Relaxed structures from a DFT study of an adlayer of N(CH3)2 on Si-terminated HfSi(210) (axes b < c < a)

They can include metastable forms and reference structures, such as a clean host or a free molecule. Learned potentials proposed many of the starting structures, and made any amorphous part.

A slab (C8H24Hf24N4Si24), relaxed in rev-vdW-DF2 with the first 20 atoms held:
84
Lattice="11.48 0 0 -4.7718 9.3161 0 0 0 22.5" pbc="T T F"
Si 0.788 1.233 6
Si 4.815 4.577 6
Si -1.598 5.891 6
Si 2.429 9.235 6
Hf 9.566 1.217 6.156
Hf 3.223 2.393 6.156
Hf 7.18 5.875 6.156
Hf 0.837 7.051 6.156
Hf 6.514 2.595 6.669
Hf 0.172 3.771 6.669
Hf 4.129 7.253 6.669
Hf -2.214 8.428 6.669
Si 4.923 0.411 6.825
Si 8.95 3.754 6.825
Si 2.537 5.069 6.825
Si 6.564 8.412 6.825
Si 2.329 3.303 8.543
Si 7.395 4.618 8.543
Si -0.057 7.961 8.543
Si 5.009 9.276 8.543
Hf 4.706 4.603 8.743
Hf 2.32 9.261 8.743
Hf 0.737 1.138 8.751
Hf -1.649 5.796 8.752
Hf 4.043 1.36 9.216
Hf 9.201 2.486 9.223
Hf 1.657 6.018 9.216
Hf 6.815 7.144 9.223
Si 6.485 2.509 9.414
Si 0.077 3.806 9.413
Si 4.099 7.167 9.414
Si -2.309 8.464 9.413
Hf 2.279 3.39 11.174
Hf 7.429 4.542 11.174
Hf -0.107 8.048 11.174
Hf 5.043 9.2 11.175
Si -0.111 2.123 11.307
Si 5.003 3.335 11.302
Si -2.497 6.782 11.307
Si 2.618 7.994 11.303
Hf 1.555 0.123 11.977
Hf 6.743 1.201 11.97
Si 3.983 1.27 11.96
Si 9.091 2.505 11.963
Hf -0.831 4.78 11.976
Si 1.598 5.928 11.96
Hf 4.357 5.859 11.97
Si 6.705 7.163 11.963
H 2.899 3.893 13.949
H 0.517 8.546 13.95
H 10.6 0.095 13.965
N 1.222 0.405 14.007
N 6.769 0.756 13.998
H 8.212 4.758 13.964
N -1.163 5.062 14.006
N 4.386 5.413 13.998
C -0.084 0.43 14.648
H 3.239 0.76 14.558
H 8.228 2.189 14.556
C 3.642 4.335 14.633
C -2.47 5.088 14.648
H 0.853 5.412 14.556
H 5.854 6.836 14.556
C 1.257 8.992 14.633
C 2.239 0.711 15.007
C 7.607 1.402 15.002
H -0.344 1.458 14.977
H 4.323 3.518 14.95
C -0.146 5.363 15.006
H -2.726 6.117 14.98
C 5.23 6.051 15.001
H 1.942 8.177 14.951
H 5.489 0.033 15.534
H 8.277 0.664 15.491
H 2.031 1.685 15.498
H 8.988 4.43 15.541
H 3.102 4.695 15.533
H 5.898 5.309 15.486
H -0.353 6.336 15.5
H 6.603 9.091 15.543
H 6.985 1.859 15.799
H -0.131 4.589 15.8
H 4.614 6.51 15.801
H -2.518 9.255 15.803

A slab (C8H24Hf24N4Si24), relaxed in rev-vdW-DF2 with the first 20 atoms held:
84
Lattice="11.48 0 0 -4.7718 9.3161 0 0 0 22.5" pbc="T T F"
Si 0.788 1.233 6
Si 4.815 4.577 6
Si -1.598 5.891 6
Si 2.429 9.235 6
Hf 9.566 1.217 6.156
Hf 3.223 2.393 6.156
Hf 7.18 5.875 6.156
Hf 0.837 7.051 6.156
Hf 6.514 2.595 6.669
Hf 0.172 3.771 6.669
Hf 4.129 7.253 6.669
Hf -2.214 8.428 6.669
Si 4.923 0.411 6.825
Si 8.95 3.754 6.825
Si 2.537 5.069 6.825
Si 6.564 8.412 6.825
Si 2.329 3.303 8.543
Si 7.395 4.618 8.543
Si -0.057 7.961 8.543
Si 5.009 9.276 8.543
Hf 0.741 1.137 8.742
Hf 4.704 4.609 8.739
Hf 2.317 9.265 8.742
Hf -1.649 5.793 8.751
Hf 4.037 1.365 9.228
Hf 9.203 2.479 9.23
Hf 1.656 6.017 9.222
Hf 6.815 7.138 9.22
Si 6.486 2.522 9.413
Si 0.081 3.803 9.414
Si 4.096 7.172 9.416
Si -2.302 8.462 9.41
Hf 2.281 3.401 11.17
Hf 7.433 4.546 11.176
Hf -0.108 8.055 11.18
Hf 5.043 9.207 11.167
Si -0.098 2.117 11.294
Si 5.003 3.346 11.31
Si -2.493 6.78 11.301
Si 2.613 8.005 11.304
Hf 1.581 0.127 11.982
Hf 6.77 1.224 11.961
Si 3.999 1.282 11.983
Si 9.12 2.492 11.982
Hf -0.836 4.777 11.98
Si 1.592 5.94 11.974
Hf 4.364 5.883 11.989
Si 6.714 7.165 11.954
N 1.477 0.3 14.022
N 6.928 1.045 14.011
H 8.203 4.502 13.983
N -1.198 4.963 14.018
N 4.387 5.649 14.049
H 3.916 9.183 14.023
H 2.985 4.05 14.107
H 0.288 2.03 14.243
H -2.073 7.89 14.169
H 5.211 2.201 14.431
H 5.791 7.173 14.511
H 0.76 5.561 14.559
C 7.983 0.345 14.721
C 9.014 4.718 14.694
C 3.577 4.685 14.784
C -2.551 8.65 14.813
C 0.849 1.307 14.853
C 6.013 1.664 14.955
C -0.2 5.31 15.025
C 5.17 6.418 15.01
H -2.77 5.601 15.292
H 8.561 1.036 15.372
H 1.606 1.865 15.445
H 9.089 3.854 15.387
H 4.218 4.022 15.398
H 2.79 8.862 15.365
H -1.751 9.143 15.404
H 2.878 5.197 15.475
H -3.217 8.114 15.521
H 0.142 0.846 15.575
H 5.543 0.904 15.615
H 6.544 2.387 15.608
H 5.834 5.753 15.599
H -0.532 6.181 15.627
H -0.035 4.469 15.73
H 4.506 6.938 15.73

A slab (C8H24Hf24N4Si24), relaxed in rev-vdW-DF2 with the first 20 atoms held:
84
Lattice="11.48 0 0 -4.7718 9.3161 0 0 0 22.5" pbc="T T F"
Si 0.788 1.233 6
Si 4.815 4.577 6
Si -1.598 5.891 6
Si 2.429 9.235 6
Hf 9.566 1.217 6.156
Hf 3.223 2.393 6.156
Hf 7.18 5.875 6.156
Hf 0.837 7.051 6.156
Hf 6.514 2.595 6.669
Hf 0.172 3.771 6.669
Hf 4.129 7.253 6.669
Hf -2.214 8.428 6.669
Si 4.923 0.411 6.825
Si 8.95 3.754 6.825
Si 2.537 5.069 6.825
Si 6.564 8.412 6.825
Si 2.329 3.303 8.543
Si 7.395 4.618 8.543
Si -0.057 7.961 8.543
Si 5.009 9.276 8.543
Hf 4.703 4.607 8.742
Hf -1.645 5.795 8.742
Hf 2.318 9.267 8.739
Hf 0.737 1.135 8.751
Hf 4.042 1.359 9.222
Hf 9.201 2.48 9.22
Hf 1.652 6.023 9.228
Hf 6.817 7.137 9.23
Si 6.482 2.514 9.417
Si 0.084 3.804 9.411
Si 4.1 7.18 9.413
Si -2.305 8.462 9.414
Hf 2.278 3.396 11.179
Hf 7.428 4.549 11.168
Hf -0.105 8.059 11.17
Hf 5.048 9.205 11.176
Si -0.107 2.123 11.301
Si 4.999 3.347 11.305
Si -2.484 6.775 11.294
Si 2.617 8.004 11.31
Hf 1.55 0.119 11.981
Hf 6.749 1.223 11.989
Si 3.978 1.281 11.973
Si 9.1 2.507 11.957
Hf -0.804 4.785 11.982
Si 1.614 5.939 11.983
Hf 4.385 5.882 11.961
Si 6.734 7.151 11.982
N 1.19 0.313 14.02
N 6.767 0.978 14.048
H 6.317 4.545 14.026
N -0.904 4.965 14.022
N 4.547 5.707 14.011
H 5.827 9.134 13.989
H 0.584 8.703 14.101
H 0.288 3.219 14.177
H -2.055 6.721 14.233
H 2.825 6.857 14.428
H 8.182 2.49 14.518
H 3.14 0.942 14.555
C 11.404 0.06 14.698
C 5.607 5.016 14.723
C 5.951 0.016 14.779
C -0.179 3.988 14.817
C -1.509 5.99 14.847
C 2.184 0.683 15.023
C 7.554 1.738 15.013
C 3.628 6.324 14.954
H -0.395 0.947 15.281
H 5.191 4.213 15.366
H 0.628 4.469 15.408
H 6.177 5.712 15.375
H -0.739 6.535 15.434
H 6.72 8.523 15.404
H 1.815 8.664 15.392
H 5.254 0.53 15.472
H -0.856 3.467 15.526
H 8.212 1.066 15.602
H 1.84 1.554 15.618
H -2.224 5.549 15.573
H 3.161 5.563 15.614
H 4.156 7.05 15.606
H 6.892 2.262 15.733
H -2.412 9.166 15.735

A slab (C10H30Hf24N5Si24), relaxed in rev-vdW-DF2 with the first 20 atoms held:
93
Lattice="11.48 0 0 -4.7718 9.3161 0 0 0 22.5" pbc="T T F"
Si 0.788 1.233 6
Si 4.815 4.577 6
Si -1.598 5.891 6
Si 2.429 9.235 6
Hf 9.566 1.217 6.156
Hf 3.223 2.393 6.156
Hf 7.18 5.875 6.156
Hf 0.837 7.051 6.156
Hf 6.514 2.595 6.669
Hf 0.172 3.771 6.669
Hf 4.129 7.253 6.669
Hf -2.214 8.428 6.669
Si 4.923 0.411 6.825
Si 8.95 3.754 6.825
Si 2.537 5.069 6.825
Si 6.564 8.412 6.825
Si 2.329 3.303 8.543
Si 7.395 4.618 8.543
Si -0.057 7.961 8.543
Si 5.009 9.276 8.543
Hf 0.748 1.118 8.736
Hf 4.707 4.611 8.742
Hf -1.641 5.778 8.745
Hf 2.318 9.26 8.764
Hf 4.032 1.353 9.216
Hf 1.632 6.021 9.24
Hf 6.807 7.136 9.215
Hf 9.2 2.495 9.265
Si 6.488 2.513 9.416
Si 0.079 3.795 9.387
Si 4.082 7.168 9.431
Si -2.299 8.447 9.401
Hf 7.421 4.554 11.149
Hf -0.111 8.07 11.133
Hf 2.299 3.341 11.152
Hf 5.045 9.178 11.183
Si -0.081 2.058 11.251
Si 5.011 3.344 11.289
Si -2.457 6.736 11.282
Si 2.617 8.005 11.334
Hf -0.733 4.717 11.838
Si 6.739 7.19 11.934
Hf 1.617 0.096 11.97
Hf 6.756 1.21 11.987
Si 4.013 1.278 11.968
Si 1.692 5.842 12.012
Hf 4.419 5.881 11.983
Si 9.096 2.483 12.063
H -0.681 7.703 13.257
N -1.778 3.509 13.547
N 0.529 5.911 13.495
H 7.965 4.785 13.597
C 0.071 7.238 13.943
N 6.916 0.85 14.042
H -0.187 2.192 14.032
H 4.054 9.26 14.024
N 1.706 0.138 14.064
H 3.932 3.614 14.098
N 4.576 5.624 14.05
H 0.907 7.931 14.123
H 2.231 2.174 14.27
C 8.595 4.168 14.269
H 1.492 4.245 14.388
H -3.505 7.407 14.385
C -1.008 2.719 14.532
H 5.373 7.537 14.478
H 5.057 1.705 14.558
C 7.966 0.09 14.694
C 1.137 5.246 14.666
H 7.947 3.426 14.769
C 4.379 4.372 14.755
C 2.079 1.277 14.885
H -0.516 7.133 14.872
C -3.286 8.322 14.95
C 5.906 1.198 15.028
H 9.822 1.972 15.017
H -2.476 4.865 15.024
H 1.996 5.83 15.039
C 5.136 6.59 14.977
H 2.837 8.398 14.999
H 5.351 3.978 15.117
H -0.6 3.375 15.314
H 3.018 1.083 15.444
H 6.071 6.201 15.434
H 0.393 5.157 15.475
H 5.519 0.297 15.552
H 8.322 0.592 15.619
H 1.299 1.5 15.643
H -2.393 8.136 15.585
H -4.131 8.512 15.646
H 3.733 4.494 15.65
H 6.321 1.863 15.816
H 4.435 6.801 15.812

A slab (C10H30Hf24N5Si24), relaxed in rev-vdW-DF2 with the first 20 atoms held:
93
Lattice="11.48 0 0 -4.7718 9.3161 0 0 0 22.5" pbc="T T F"
Si 0.788 1.233 6
Si 4.815 4.577 6
Si -1.598 5.891 6
Si 2.429 9.235 6
Hf 9.566 1.217 6.156
Hf 3.223 2.393 6.156
Hf 7.18 5.875 6.156
Hf 0.837 7.051 6.156
Hf 6.514 2.595 6.669
Hf 0.172 3.771 6.669
Hf 4.129 7.253 6.669
Hf -2.214 8.428 6.669
Si 4.923 0.411 6.825
Si 8.95 3.754 6.825
Si 2.537 5.069 6.825
Si 6.564 8.412 6.825
Si 2.329 3.303 8.543
Si 7.395 4.618 8.543
Si -0.057 7.961 8.543
Si 5.009 9.276 8.543
Hf 4.704 4.597 8.745
Hf -1.655 5.803 8.743
Hf 2.321 9.275 8.728
Hf 0.728 1.138 8.773
Hf 9.203 2.483 9.169
Hf 1.647 6.01 9.187
Hf 6.805 7.143 9.208
Hf 4.055 1.34 9.269
Si 6.497 2.501 9.421
Si 0.072 3.803 9.399
Si 4.104 7.165 9.402
Si -2.325 8.462 9.413
Hf 7.358 4.611 11.15
Si 2.547 7.922 11.149
Hf -0.143 8.012 11.147
Hf 2.258 3.376 11.177
Si -0.137 2.136 11.322
Si 4.983 3.345 11.256
Si -2.542 6.802 11.307
Hf 4.909 9.226 11.347
Si 9.052 2.71 11.782
Hf 6.865 1.186 11.879
Si 1.596 5.884 11.921
Hf 1.558 0.147 11.965
Hf -0.84 4.831 11.961
Hf 4.345 5.846 11.97
Si 6.646 7.212 11.955
Si 3.976 1.316 12.08
N 8.525 0.336 13.385
N 5.216 1.03 13.506
H 0.234 8.197 13.547
H 2.636 7.84 13.722
H 9.769 2.035 13.898
N 1.46 0.374 14.033
H 5.416 3.084 14.016
N -1.122 5.037 14.027
N 4.482 5.454 14.031
H 1.485 2.488 14.098
H 8.38 4.268 14.122
C 3.319 8.525 14.238
C 0.106 9.088 14.202
H 2.526 4.675 14.273
H 6.507 5.988 14.335
C 9.273 1.171 14.358
H -3.274 7.613 14.425
C 5.342 2.107 14.514
H 0.733 5.958 14.473
H 4.191 7.94 14.576
H -0.933 9.102 14.563
H 10.057 0.563 14.846
C 1.425 1.623 14.775
C -2.323 4.687 14.776
C 3.369 5.035 14.871
C 5.624 5.685 14.906
C -0.16 5.577 14.981
C -3.42 8.566 14.951
H 6.241 1.938 15.131
H 0.787 8.93 15.051
H 2.814 8.909 15.146
H 8.601 1.548 15.157
H 4.46 2.123 15.178
H -2.74 5.577 15.288
H 0.487 1.718 15.36
H 7.067 8.538 15.447
H 2.264 1.688 15.5
H 5.875 4.771 15.486
H 3.009 5.872 15.509
H 9.382 3.941 15.568
H 3.675 4.224 15.563
H -0.611 6.405 15.568
H 0.159 4.804 15.713
H 5.407 6.478 15.656
H -2.66 8.63 15.76

A slab (C10H30Hf24N5Si24), relaxed in rev-vdW-DF2 with the first 20 atoms held:
93
Lattice="11.48 0 0 -4.7718 9.3161 0 0 0 22.5" pbc="T T F"
Si 0.788 1.233 6
Si 4.815 4.577 6
Si -1.598 5.891 6
Si 2.429 9.235 6
Hf 9.566 1.217 6.156
Hf 3.223 2.393 6.156
Hf 7.18 5.875 6.156
Hf 0.837 7.051 6.156
Hf 6.514 2.595 6.669
Hf 0.172 3.771 6.669
Hf 4.129 7.253 6.669
Hf -2.214 8.428 6.669
Si 4.923 0.411 6.825
Si 8.95 3.754 6.825
Si 2.537 5.069 6.825
Si 6.564 8.412 6.825
Si 2.329 3.303 8.543
Si 7.395 4.618 8.543
Si -0.057 7.961 8.543
Si 5.009 9.276 8.543
Hf 0.747 1.118 8.736
Hf 4.706 4.61 8.742
Hf -1.642 5.779 8.748
Hf 2.318 9.26 8.762
Hf 4.031 1.352 9.214
Hf 1.633 6.019 9.247
Hf 6.808 7.136 9.217
Hf 9.2 2.495 9.263
Si 6.488 2.514 9.414
Si 0.079 3.795 9.388
Si 4.084 7.167 9.431
Si -2.301 8.447 9.404
Hf 7.421 4.557 11.149
Hf -0.116 8.067 11.13
Hf 2.298 3.343 11.153
Hf 5.044 9.178 11.182
Si -0.082 2.059 11.252
Si 5.012 3.342 11.29
Si -2.453 6.739 11.295
Si 2.617 7.999 11.325
Hf -0.727 4.721 11.837
Si 6.739 7.191 11.937
Hf 1.614 0.098 11.979
Hf 6.756 1.206 11.978
Si 4.011 1.276 11.961
Si 1.701 5.837 12.034
Hf 4.421 5.879 11.986
Si 9.092 2.487 12.057
H 0.323 8.072 13.304
N 0.525 5.908 13.498
N -1.78 3.497 13.552
H 7.999 4.821 13.597
N 6.902 0.823 14.027
H -0.244 2.114 14.05
C 0.013 7.213 13.957
H 4.008 9.17 14.002
N 1.685 0.158 14.074
H 3.889 3.625 14.099
N 4.562 5.624 14.055
H -1.075 7.215 14.095
H 2.26 2.183 14.26
C 8.593 4.168 14.267
H 1.353 4.164 14.373
H -3.596 7.448 14.422
H 5.077 1.743 14.546
C -1.067 2.651 14.537
H 5.378 7.528 14.488
H 7.914 3.432 14.734
C 1.028 5.169 14.672
C 3.138 9.31 14.66
C 4.342 4.376 14.759
C 2.086 1.296 14.884
H 0.494 7.497 14.91
H 2.743 8.299 14.897
C 5.902 1.192 15.012
H 9.721 1.909 14.97
C 5.127 6.583 14.985
C -3.35 8.364 14.975
H 5.304 3.969 15.131
H 9.003 4.832 15.05
H 1.887 5.7 15.119
H 3.02 1.085 15.446
H -0.67 3.264 15.358
H 0.234 5.08 15.431
H 6.055 6.184 15.448
H 5.473 0.298 15.514
H 8.264 0.434 15.617
H 1.31 1.547 15.639
H 3.689 4.508 15.649
H -2.468 8.157 15.621
H -4.193 8.591 15.661
H 6.337 1.824 15.816
H 4.423 6.802 15.816

A slab (C10H30Hf24N5Si24), relaxed in rev-vdW-DF2 with the first 20 atoms held:
93
Lattice="11.48 0 0 -4.7718 9.3161 0 0 0 22.5" pbc="T T F"
Si 0.788 1.233 6
Si 4.815 4.577 6
Si -1.598 5.891 6
Si 2.429 9.235 6
Hf 9.566 1.217 6.156
Hf 3.223 2.393 6.156
Hf 7.18 5.875 6.156
Hf 0.837 7.051 6.156
Hf 6.514 2.595 6.669
Hf 0.172 3.771 6.669
Hf 4.129 7.253 6.669
Hf -2.214 8.428 6.669
Si 4.923 0.411 6.825
Si 8.95 3.754 6.825
Si 2.537 5.069 6.825
Si 6.564 8.412 6.825
Si 2.329 3.303 8.543
Si 7.395 4.618 8.543
Si -0.057 7.961 8.543
Si 5.009 9.276 8.543
Hf 4.705 4.597 8.745
Hf -1.655 5.803 8.743
Hf 2.321 9.275 8.728
Hf 0.728 1.137 8.773
Hf 9.203 2.484 9.169
Hf 1.647 6.01 9.188
Hf 6.806 7.142 9.207
Hf 4.055 1.341 9.269
Si 6.497 2.501 9.421
Si 0.072 3.803 9.398
Si 4.104 7.165 9.402
Si -2.325 8.462 9.414
Hf 7.359 4.611 11.15
Si 2.548 7.923 11.149
Hf -0.142 8.012 11.147
Hf 2.259 3.376 11.177
Si -0.137 2.137 11.321
Si 4.983 3.346 11.256
Si -2.541 6.803 11.308
Hf 4.909 9.226 11.348
Si 9.052 2.71 11.782
Hf 6.864 1.186 11.879
Si 1.597 5.884 11.922
Hf 1.558 0.147 11.965
Hf -0.839 4.83 11.959
Hf 4.347 5.847 11.97
Si 6.648 7.212 11.955
Si 3.976 1.316 12.083
N 8.527 0.335 13.384
N 5.217 1.032 13.509
H 0.235 8.199 13.554
H 2.631 7.843 13.722
H 9.772 2.033 13.898
N 1.454 0.377 14.033
H 5.42 3.086 14.018
N -1.12 5.036 14.023
N 4.488 5.459 14.032
H 1.48 2.491 14.092
H 8.376 4.283 14.116
C 3.314 8.527 14.239
C 0.106 9.091 14.208
H 2.537 4.665 14.275
H 6.508 6.009 14.338
C 9.27 1.172 14.358
H -3.286 7.617 14.426
C 5.343 2.11 14.516
H 0.743 5.94 14.47
H 4.183 7.941 14.582
H -0.934 9.109 14.567
C 1.422 1.627 14.772
C -2.324 4.695 14.77
H 10.05 0.563 14.854
C 3.377 5.034 14.874
C 5.626 5.698 14.908
C -0.155 5.569 14.977
C -3.43 8.57 14.952
H 6.241 1.94 15.135
H 0.787 8.933 15.057
H 2.806 8.916 15.143
H 8.595 1.555 15.151
H 4.46 2.128 15.18
H -2.735 5.589 15.282
H 0.487 1.724 15.361
H 7.056 8.546 15.445
H 2.265 1.693 15.493
H 5.885 4.787 15.488
H 3.01 5.872 15.508
H 9.373 3.947 15.562
H 3.689 4.229 15.569
H -0.598 6.404 15.56
H 0.155 4.795 15.711
H 5.402 6.489 15.658
H -2.671 8.633 15.761

A slab (C12H36Hf24N6Si24), relaxed in rev-vdW-DF2 with the first 20 atoms held:
102
Lattice="11.48 0 0 -4.7718 9.3161 0 0 0 22.5" pbc="T T F"
Si 0.788 1.233 6
Si 4.815 4.577 6
Si -1.598 5.891 6
Si 2.429 9.235 6
Hf 9.566 1.217 6.156
Hf 3.223 2.393 6.156
Hf 7.18 5.875 6.156
Hf 0.837 7.051 6.156
Hf 6.514 2.595 6.669
Hf 0.172 3.771 6.669
Hf 4.129 7.253 6.669
Hf -2.214 8.428 6.669
Si 4.923 0.411 6.825
Si 8.95 3.754 6.825
Si 2.537 5.069 6.825
Si 6.564 8.412 6.825
Si 2.329 3.303 8.543
Si 7.395 4.618 8.543
Si -0.057 7.961 8.543
Si 5.009 9.276 8.543
Hf 4.702 4.6 8.743
Hf -1.649 5.784 8.741
Hf 2.324 9.27 8.735
Hf 0.741 1.115 8.757
Hf 4.043 1.338 9.249
Hf 9.213 2.498 9.228
Hf 1.64 6.016 9.23
Hf 6.793 7.125 9.204
Si 0.077 3.796 9.363
Si 4.075 7.179 9.429
Si -2.324 8.44 9.411
Si 6.497 2.492 9.456
Hf 7.345 4.573 11.139
Hf -0.136 8.019 11.133
Si -0.079 2.06 11.246
Hf 2.266 3.366 11.159
Hf 5.024 9.176 11.206
Si 4.955 3.373 11.256
Si -2.488 6.722 11.282
Si 2.563 8.04 11.256
Hf -0.766 4.721 11.787
Si 9.034 2.563 11.947
Hf 4.323 5.91 11.945
Si 6.686 7.129 11.916
Hf 1.555 0.03 11.995
Si 1.566 5.962 12.041
Si 3.915 1.283 12.055
Hf 6.77 1.218 12.152
H 9.956 0.632 13.274
H 4.365 8.318 13.347
H 1.522 3.275 13.528
N 9.593 3.542 13.472
H 7.903 4.865 13.456
N 4.972 1.289 13.636
N 0.695 5.229 13.56
C 9.188 0.011 13.821
N 7.904 0.669 13.947
H 4.518 3.333 13.905
H 0.663 8.557 13.893
H -0.334 2.237 14.055
C 8.445 4.177 14.137
N 4.281 6.021 14.066
H -0.691 6.733 14.06
H -3.339 7.018 14.123
N -3.248 9.136 14.108
C 1.565 4.196 14.152
H 2.614 4.517 14.208
H 6.074 4.942 14.332
H -1.03 8.997 14.305
C 4.791 0.008 14.355
H 2.586 7.252 14.362
C 4.664 2.433 14.513
C -1.152 2.803 14.508
H 7.745 3.424 14.537
C 0.014 6.058 14.566
H 1.686 1.837 14.693
C -3.314 7.868 14.814
H 4.925 9.148 14.785
C 5.347 5.517 14.912
C 3.345 6.704 14.938
H 9.657 2.112 15.032
H 8.793 4.815 14.97
C 1.537 0.849 15.127
H 3.747 2.249 15.093
H 5.478 2.632 15.226
H 1.218 3.909 15.155
H 0.709 6.658 15.175
H -0.747 3.494 15.26
H -0.567 5.424 15.254
H 5.09 0.105 15.408
C 7.547 0.75 15.363
H 5.88 6.346 15.421
H 6.779 1.504 15.547
H -2.443 7.743 15.498
H 7.26 7.82 15.455
H 2.836 6.003 15.634
H 3.873 7.431 15.585
H 0.587 0.857 15.707
H 4.947 4.86 15.715
H 2.407 9.106 15.773
H 2.346 0.676 15.871
H 8.419 1.028 15.987

A slab (C12H36Hf24N6Si24), relaxed in rev-vdW-DF2 with the first 20 atoms held:
102
Lattice="11.48 0 0 -4.7718 9.3161 0 0 0 22.5" pbc="T T F"
Si 0.788 1.233 6
Si 4.815 4.577 6
Si -1.598 5.891 6
Si 2.429 9.235 6
Hf 9.566 1.217 6.156
Hf 3.223 2.393 6.156
Hf 7.18 5.875 6.156
Hf 0.837 7.051 6.156
Hf 6.514 2.595 6.669
Hf 0.172 3.771 6.669
Hf 4.129 7.253 6.669
Hf -2.214 8.428 6.669
Si 4.923 0.411 6.825
Si 8.95 3.754 6.825
Si 2.537 5.069 6.825
Si 6.564 8.412 6.825
Si 2.329 3.303 8.543
Si 7.395 4.618 8.543
Si -0.057 7.961 8.543
Si 5.009 9.276 8.543
Hf 4.702 4.601 8.743
Hf -1.649 5.784 8.74
Hf 2.324 9.27 8.735
Hf 0.74 1.116 8.758
Hf 4.043 1.338 9.248
Hf 9.213 2.498 9.228
Hf 1.64 6.016 9.23
Hf 6.793 7.126 9.204
Si 0.077 3.796 9.363
Si 4.074 7.179 9.429
Si -2.325 8.44 9.411
Si 6.497 2.493 9.456
Hf 7.344 4.574 11.139
Hf -0.137 8.019 11.133
Si -0.08 2.061 11.247
Hf 2.265 3.366 11.159
Hf 5.024 9.176 11.206
Si 4.954 3.375 11.255
Si -2.489 6.723 11.28
Si 2.562 8.041 11.256
Hf -0.767 4.721 11.786
Si 9.033 2.563 11.945
Hf 4.322 5.911 11.946
Si 6.685 7.13 11.916
Hf 1.555 0.03 11.996
Si 1.565 5.962 12.041
Si 3.915 1.284 12.056
Hf 6.767 1.219 12.151
H 9.954 0.633 13.276
H 4.362 8.32 13.349
H 1.523 3.276 13.532
N 9.588 3.546 13.47
H 7.898 4.869 13.451
N 4.97 1.297 13.637
N 0.693 5.23 13.559
C 9.185 0.013 13.822
N 7.901 0.672 13.946
H 4.53 3.345 13.902
H 0.668 8.569 13.914
H -0.339 2.244 14.055
C 8.436 4.178 14.132
N 4.278 6.027 14.067
H -0.682 6.744 14.051
H -3.288 7.013 14.112
N -3.244 9.132 14.108
C 1.563 4.199 14.154
H 2.611 4.52 14.212
H 6.076 4.958 14.337
H -1.032 9.004 14.304
C 4.788 0.019 14.364
H 2.58 7.253 14.36
C 4.652 2.442 14.51
C -1.158 2.809 14.507
H 7.733 3.423 14.525
C 0.011 6.061 14.561
H 1.645 1.835 14.702
C -3.287 7.86 14.808
H 4.921 9.151 14.787
C 5.345 5.528 14.915
C 3.339 6.708 14.937
H 9.651 2.117 15.031
H 8.779 4.812 14.969
C 1.515 0.841 15.131
H 3.717 2.265 15.065
H 5.449 2.628 15.245
H 1.214 3.913 15.158
H -0.582 5.431 15.244
H 0.707 6.654 15.178
H -0.754 3.501 15.26
H 5.073 0.127 15.419
C 7.542 0.758 15.36
H 5.872 6.36 15.425
H 7.284 7.788 15.441
H 6.776 1.516 15.54
H -2.419 7.751 15.498
H 2.831 6.006 15.634
H 3.864 7.437 15.584
H 0.564 0.827 15.708
H 4.947 4.869 15.717
H 2.397 9.117 15.772
H 2.326 0.683 15.877
H 8.413 1.035 15.985

A slab (C12H36Hf24N6Si24), relaxed in rev-vdW-DF2 with the first 20 atoms held:
102
Lattice="11.48 0 0 -4.7718 9.3161 0 0 0 22.5" pbc="T T F"
Si 0.788 1.233 6
Si 4.815 4.577 6
Si -1.598 5.891 6
Si 2.429 9.235 6
Hf 9.566 1.217 6.156
Hf 3.223 2.393 6.156
Hf 7.18 5.875 6.156
Hf 0.837 7.051 6.156
Hf 6.514 2.595 6.669
Hf 0.172 3.771 6.669
Hf 4.129 7.253 6.669
Hf -2.214 8.428 6.669
Si 4.923 0.411 6.825
Si 8.95 3.754 6.825
Si 2.537 5.069 6.825
Si 6.564 8.412 6.825
Si 2.329 3.303 8.543
Si 7.395 4.618 8.543
Si -0.057 7.961 8.543
Si 5.009 9.276 8.543
Hf 4.692 4.61 8.743
Hf -1.65 5.779 8.739
Hf 2.32 9.285 8.717
Hf 0.739 1.11 8.759
Hf 9.207 2.503 9.221
Hf 1.636 6.004 9.224
Hf 6.798 7.123 9.21
Hf 4.044 1.338 9.252
Si 6.474 2.516 9.383
Si 0.071 3.781 9.366
Si 4.076 7.172 9.439
Si -2.328 8.435 9.407
Hf 7.325 4.562 11.128
Hf -0.156 7.991 11.131
Hf 2.247 3.356 11.172
Si 4.923 3.399 11.247
Si 2.532 8 11.17
Si -0.09 2.028 11.257
Si -2.494 6.694 11.284
Hf 4.977 9.17 11.382
Hf 6.671 1.241 11.783
Hf -0.79 4.682 11.796
Si 8.992 2.556 11.941
Si 6.706 7.113 11.942
Hf 1.591 0.006 11.986
Si 3.905 1.296 12.041
Hf 4.306 5.932 12.005
Si 1.534 5.942 12.054
H 2.43 9.035 13.378
N 5.098 1.146 13.499
H 1.393 3.154 13.479
N 9.565 3.482 13.494
H 7.9 4.835 13.481
H 0.448 8.335 13.526
N 4.505 9.22 13.5
N 0.67 5.146 13.562
H 7.786 1.422 13.712
C 7.999 0.309 13.918
H 5.039 3.195 13.951
H -0.439 2.078 14.058
C 1.522 4.072 14.097
H 2.591 4.343 14.103
N 4.287 5.941 14.129
H -0.751 6.591 14.121
N -2.992 9.15 14.112
C 8.463 4.178 14.173
H -3.199 7.043 14.174
C 0.18 9.175 14.199
H 6.116 4.942 14.432
H 2.504 7.036 14.369
H 11.135 0.082 14.467
C 5.106 2.241 14.481
C -1.22 2.69 14.52
H 5.633 7.804 14.547
H -0.845 9.02 14.544
H 2.209 1.834 14.612
H 7.763 3.467 14.647
C -0.004 5.941 14.596
C 5.409 8.879 14.581
C -3.067 7.897 14.849
H 7.798 0.184 14.997
H 9.551 2.03 15.044
H 8.857 4.846 14.958
C 5.305 5.393 15.008
C 3.282 6.555 14.974
C 1.919 0.896 15.092
H 6.038 2.223 15.073
H 1.22 3.79 15.117
H 0.876 9.121 15.053
H 4.259 2.163 15.181
H 0.686 6.568 15.186
H -0.773 3.349 15.28
H -0.533 5.282 15.302
H -2.15 7.732 15.457
H 2.799 5.814 15.648
H 3.726 7.32 15.639
H -3.909 7.897 15.573
H 4.982 9.125 15.571
H 0.978 1.066 15.662
H 4.882 4.622 15.69
H 5.745 6.174 15.666
H 2.687 0.652 15.856
